Relaxed structures: amorphous C40B30N30 at 2.978 g/cm³

A learned potential made each cell by melting and quenching, and DFT then relaxed it at 0 K.

A cell of the glass, at a fixed density (30 B, 40 C and 30 N atoms), relaxed in r2SCAN+rVV10:
100
Lattice="8.8067 0 0 0 8.8067 0 0 0 8.8067" pbc="T T T"
N 1.794 0.616 0.045
C 1.704 3.217 0.104
C 8.427 6.47 0.125
B 5.452 0.779 0.213
B 1.308 8.107 0.233
B 0.393 4.189 0.287
C 6.979 6.128 0.406
B 5.993 7.25 0.427
N 5.837 2.092 0.74
C 4.493 6.994 0.741
C 8.062 1.292 0.793
C 7.148 2.437 0.804
B 4.605 2.986 0.845
N 3.984 5.523 0.805
B 3.081 0.8 0.858
N 7.627 3.674 0.858
N 1.737 6.935 1.042
B 6.635 4.832 1.354
C 0.453 6.399 1.356
C 4.939 4.449 1.518
B 2.163 2.781 1.55
N 0.901 5.035 1.576
N 3.442 2.121 1.72
B 2.484 5.655 1.674
C 8.529 0.859 1.968
B 4.331 7.847 2.017
N 3.079 8.698 2.205
C 8.604 7.182 2.455
N 1.215 2.916 2.596
B 0.449 4.079 2.579
C 0.281 8.525 2.747
N 7.115 5.204 2.809
C 4.398 4.345 2.995
B 3.41 1.12 3.078
B 5.435 8.434 3.124
C 3.122 5.094 3.199
B 1.871 8.49 3.213
C 7.775 6.464 3.287
N 4.932 6.982 3.28
C 6.7 0.448 3.445
C 8.106 0.77 3.361
C 8.094 4.379 3.603
B 6.18 6.17 3.712
C 5.869 1.444 3.822
B 1.176 2.273 3.93
B 3.612 6.455 3.858
N 4.62 0.741 3.95
N 2.112 1.03 3.979
C 6.179 2.825 3.959
C 7.528 3.064 4.024
C 5.021 3.779 4.082
N 2.226 7.235 4.085
N 8.474 1.895 4.266
C 8.527 5.715 4.455
B 1.299 5.977 4.618
C 2.228 4.665 4.655
N 6.282 5.843 5.13
C 1.602 3.28 5.174
N 3.835 6.251 5.419
C 4.401 3.89 5.53
B 4.581 0.238 5.561
B 2.184 0.843 5.553
B 2.725 7.301 5.591
C 3.314 4.909 5.686
C 7.621 6.02 5.659
N 0.78 0.234 5.877
N 2.539 2.28 5.879
B 3.892 2.526 5.921
B 5.229 6.473 5.923
B 8.56 1.252 6.033
C 7.86 7.446 5.987
N 5.529 7.973 5.988
C 6.824 8.338 6.039
C 0.406 7.804 6.135
N 3.225 8.639 6.129
N 4.934 1.526 6.215
B 0.33 3.236 6.234
N 7.147 0.858 6.3
C 1.441 6.797 6.34
C 6.198 1.824 6.447
C 7.689 3.789 6.564
C 6.505 3.176 6.818
B 5.144 3.964 6.999
C 7.742 5.19 6.967
N 0.385 2.122 7.12
C 2.73 4.984 7.236
C 1.411 5.732 7.226
N 5.169 5.502 7.358
B 3.639 8.439 7.648
B 6.512 5.61 7.88
C 0.164 5.369 7.956
C 3.875 5.776 8.031
C 2.827 3.728 8.073
B 1.256 1.819 8.209
N 4.089 3.353 8.197
N 3.763 7.166 8.254
N 4.111 0.621 8.614
N 8.752 7.842 8.587
B 7.772 0.019 8.801
N 6.388 8.536 8.767

A cell of the glass, at a fixed density (30 B, 40 C and 30 N atoms), relaxed in r2SCAN+rVV10:
100
Lattice="8.8067 0 0 0 8.8067 0 0 0 8.8067" pbc="T T T"
N 6.079 0.827 0.006
B 2.53 3.533 0.141
N 8.033 7.856 0.081
B 6.553 8.176 0.155
B 2.185 0.5 0.262
B 4.737 3.332 0.319
N 6.944 5.567 0.355
N 3.686 8.779 0.498
B 8.759 1.629 0.906
N 3.426 6.094 1.054
N 1.308 1.113 1.193
B 1.983 5.834 1.239
B 0.028 7.444 1.176
C 8.75 4.265 1.294
N 1.444 7.174 1.266
C 6.691 2.896 1.379
C 4.46 5.407 1.36
B 5.838 6.08 1.442
B 6.295 1.337 1.477
N 5.836 7.623 1.565
C 8.201 2.989 1.706
C 2.243 3.394 1.69
B 7.735 5.442 1.736
C 4.56 4.006 1.764
C 1.297 4.54 1.934
B 4.426 8.494 1.914
N 7.584 0.686 1.998
B 1.864 1.96 2.173
N 5.083 1.006 2.327
C 5.943 3.806 2.293
N 8.102 6.902 2.327
B 2 7.803 2.462
B 6.984 8.018 2.523
C 3.397 3.61 2.641
N 6.509 5.138 2.618
N 3.424 7.883 2.893
C 8.415 2.671 3.063
C 7.893 1.377 3.174
N 2.37 1.544 3.425
C 4.875 1.796 3.365
N 1.016 8.276 3.385
C 1.274 4.584 3.53
B 5.87 2.97 3.573
B 0.137 7.052 3.61
C 3.552 2.314 3.73
C 2.829 4.478 3.738
C 0.356 3.313 4.05
B 1.887 0.362 4.103
N 0.855 5.817 4.124
B 6.344 5.202 4.2
C 6.862 8.35 4.181
C 7.485 0.858 4.309
C 3.539 7.914 4.343
N 6.402 3.709 4.585
C 3.452 5.222 4.724
C 7.84 7.396 4.835
C 4.881 5.78 4.891
C 4.741 7.255 4.884
C 5.615 8.387 5.02
B 3.442 3.181 5.078
C 7.33 6.051 5.092
N 2.708 8.533 5.091
C 0.198 2.65 5.289
B 1.394 6.14 5.396
C 7.868 1.546 5.529
N 2.637 5.609 5.757
B 6.096 3.226 5.91
C 8.588 8.018 5.904
B 5.431 0.753 6.007
N 2.502 2.64 6.116
N 4.6 3.432 6.118
C 8.631 0.53 6.248
C 1.24 2.32 6.211
N 6.591 1.832 6.338
C 7.621 5.437 6.274
B 5.117 4.905 6.399
C 0.682 7.047 6.486
N 6.694 4.516 6.848
N 4.382 0.996 6.978
B 3.77 2.387 6.999
C 0.666 1.314 7.23
B 2.966 5.693 7.248
C 8.674 5.942 7.181
B 1.746 7.859 7.267
N 4.493 5.575 7.478
N 2.751 7.066 7.735
N 1.662 0.416 7.758
C 0.613 4.835 7.845
N 6.147 7.28 7.789
B 6.879 1.883 7.935
C 4.952 6.747 7.957
C 1.956 4.679 8.067
C 8.468 2.128 8.232
B 7.524 6.65 8.192
B 4.652 0.654 8.335
C 7.035 4.333 8.318
N 3.667 2.811 8.436
C 8.523 3.875 8.493
N 6.25 3.201 8.757
B 3.704 7.308 8.765

A cell of the glass, at a fixed density (30 B, 40 C and 30 N atoms), relaxed in r2SCAN+rVV10:
100
Lattice="8.8067 0 0 0 8.8067 0 0 0 8.8067" pbc="T T T"
C 0.084 5.201 0.133
C 3.945 5.023 0.269
C 2.57 7.759 0.306
C 2.803 0.375 0.363
C 7.626 5.558 0.518
N 2.335 2.74 0.606
C 1.475 5.536 0.578
B 7.968 0.574 0.688
B 1.617 1.41 0.788
C 7.026 1.73 1.12
C 7.424 8.049 1.141
C 5.173 0.435 1.178
C 5.669 1.737 1.157
C 6.031 8.205 1.236
C 4.898 3.025 1.258
B 1.822 6.984 1.438
N 5.659 6.858 1.467
B 3.75 0.401 1.591
C 7.278 6.537 1.593
N 7.635 2.798 1.674
B 3.299 3.205 1.675
C 3.494 4.837 1.676
N 2.175 5.395 1.867
C 5.648 4.097 2.065
N 0.978 1.376 2.189
B 0.143 2.646 2.173
C 6.963 3.846 2.314
N 1.035 7.594 2.521
B 0.172 8.782 2.539
C 4.839 6.689 2.635
N 0.414 3.882 2.713
C 4.608 5.169 2.685
N 3.409 0.447 3.004
N 2.721 2.956 3.012
B 1.724 4.244 3.047
C 7.572 6.038 3
C 8.015 4.588 3.146
B 3.657 7.635 3.072
B 2.127 1.482 3.263
N 8.237 0.142 3.754
B 1.458 7.239 3.874
N 5.816 0.09 4.008
B 7.004 0.818 3.989
C 3.743 3.264 3.985
N 4.749 2.317 4.111
C 4.395 4.629 4.061
C 6.903 6.386 4.141
N 2.844 7.101 4.113
B 4.571 0.863 4.186
B 5.691 7.39 4.18
N 1.888 4.682 4.409
N 7.118 2.193 4.466
B 5.916 2.922 4.547
N 1.695 1.312 4.694
C 8.145 4.447 4.701
B 8.261 2.867 4.928
C 3.152 4.337 4.865
B 8.718 8.482 4.979
C 5.601 4.399 5.115
N 0.654 7.29 5.068
B 0.762 4.848 5.185
C 6.974 5.252 5.232
B 3.438 7.03 5.412
N 4.86 7.056 5.442
C 0.676 1.97 5.478
N 4.003 0.704 5.601
B 2.618 0.804 5.654
N 8.54 0.654 6.166
C 3.427 4.216 6.26
C 4.885 4.23 6.418
B 1.173 6.882 6.417
B 7.024 0.499 6.628
N 1.009 5.122 6.591
N 2.611 7.131 6.576
B 5.357 7.342 6.711
C 1.415 2.297 6.797
N 6.705 7.937 6.849
B 4.582 1.048 6.859
N 7.373 5.608 6.854
N 2.069 0.948 7.004
N 6.049 1.498 6.965
C 2.52 3.275 7.106
B 7.787 7.057 7.106
C 2.274 4.694 7.19
B 0.611 0.156 7.397
B 6.593 2.789 7.396
N 7.986 3.181 7.428
B 8.566 4.702 7.441
N 0.312 7.501 7.459
C 5.521 3.901 7.643
B 0.214 2.313 7.808
C 3.314 1.134 7.92
C 3.082 6.92 7.924
N 4.545 6.984 7.901
B 6.45 5.322 8.224
C 3.221 2.688 8.273
C 2.656 5.487 8.373
N 0.307 1.079 8.641
C 4.471 3.592 8.675
C 5.101 6.063 8.782

A cell of the glass, at a fixed density (30 B, 40 C and 30 N atoms), relaxed in r2SCAN+rVV10:
100
Lattice="8.8067 0 0 0 8.8067 0 0 0 8.8067" pbc="T T T"
N 4.341 7.948 0.102
B 5.84 7.535 0.212
C 0.074 2.02 0.271
C 1.315 6.299 0.319
C 1.629 0.112 0.515
C 7.688 2.706 0.469
N 6.033 6.01 0.461
C 0.5 0.922 0.989
B 6.041 1.026 1.084
N 6.535 8.466 1.106
B 1.423 4.08 1.246
C 4.032 4.851 1.314
N 6.813 2.274 1.411
B 0.154 5.993 1.371
C 2.279 6.727 1.363
C 4.308 3.366 1.515
C 5.363 5.574 1.508
C 2.044 8.122 1.72
B 7.692 8.276 1.746
C 3.287 2.483 1.779
N 1.99 2.931 1.86
N 0.33 4.704 1.886
N 8.733 0.405 2.134
C 3.168 5.92 2.074
B 5.583 2.751 2.245
N 8.201 6.948 2.153
C 3.693 1.186 2.279
N 5.097 1.232 2.468
C 3.043 8.797 2.513
N 5.801 5.943 2.734
B 0.686 7.994 2.674
B 7.134 6.457 3.137
C 3.665 6.513 3.213
B 0.062 4.427 3.317
B 2.089 2.975 3.357
N 8.006 3.308 3.525
B 5.595 0.479 3.643
N 5.531 3.391 3.561
C 3.418 7.944 3.645
C 4.768 5.781 3.811
B 8.676 2.141 3.903
N 2.889 3.958 3.938
N 0.981 7.657 4.06
N 1.268 2.206 4.168
B 6.749 3.609 4.184
B 4.345 4.142 4.153
N 6.8 0.493 4.344
N 0.71 5.209 4.312
N 4.593 8.473 4.289
N 7.453 6.435 4.473
C 2.168 7.954 4.56
C 7.818 1.168 4.709
B 0.099 6.47 4.804
B 1.996 4.768 4.87
N 5.158 6.263 5.137
B 5.149 7.72 5.374
N 6.725 4.204 5.478
B 6.574 5.704 5.489
N 2.712 5.898 5.52
B 1.675 2.271 5.608
N 2.889 1.263 5.747
B 4.19 1.543 5.674
N 4.344 4.078 5.766
B 2.185 8.737 5.944
B 4.087 5.566 6.048
C 8.238 1.242 6.119
N 5.396 1.986 6.066
N 1.823 3.789 6.228
B 5.684 3.499 6.269
C 0.713 0.287 6.417
B 1.878 6.553 6.406
C 0.305 6.58 6.467
B 3.231 3.644 6.604
N 5.423 8.242 6.64
C 0.684 1.734 6.682
B 5.793 0.919 7.041
N 7.295 0.75 7.056
C 8.128 5.682 7.085
C 6.722 6.119 7.077
N 2.478 7.638 7.211
C 0.125 7.956 7.184
C 7.582 8.332 7.375
C 0.982 3.921 7.55
C 6.417 7.525 7.463
C 8.395 4.406 7.556
C 4.242 5.763 7.594
B 3.771 7.205 7.828
C 0.999 2.461 7.983
C 3.461 3.16 8.001
C 5.966 3.881 7.978
C 5.708 5.38 7.957
B 1.293 7.713 8.244
C 2.45 2.173 8.282
C 7.378 3.698 8.279
B 4.872 2.86 8.526
C 5.18 1.333 8.564
B 3.368 4.76 8.554
C 2.728 0.923 8.741
N 1.794 4.85 8.74
C 4.069 0.469 8.756
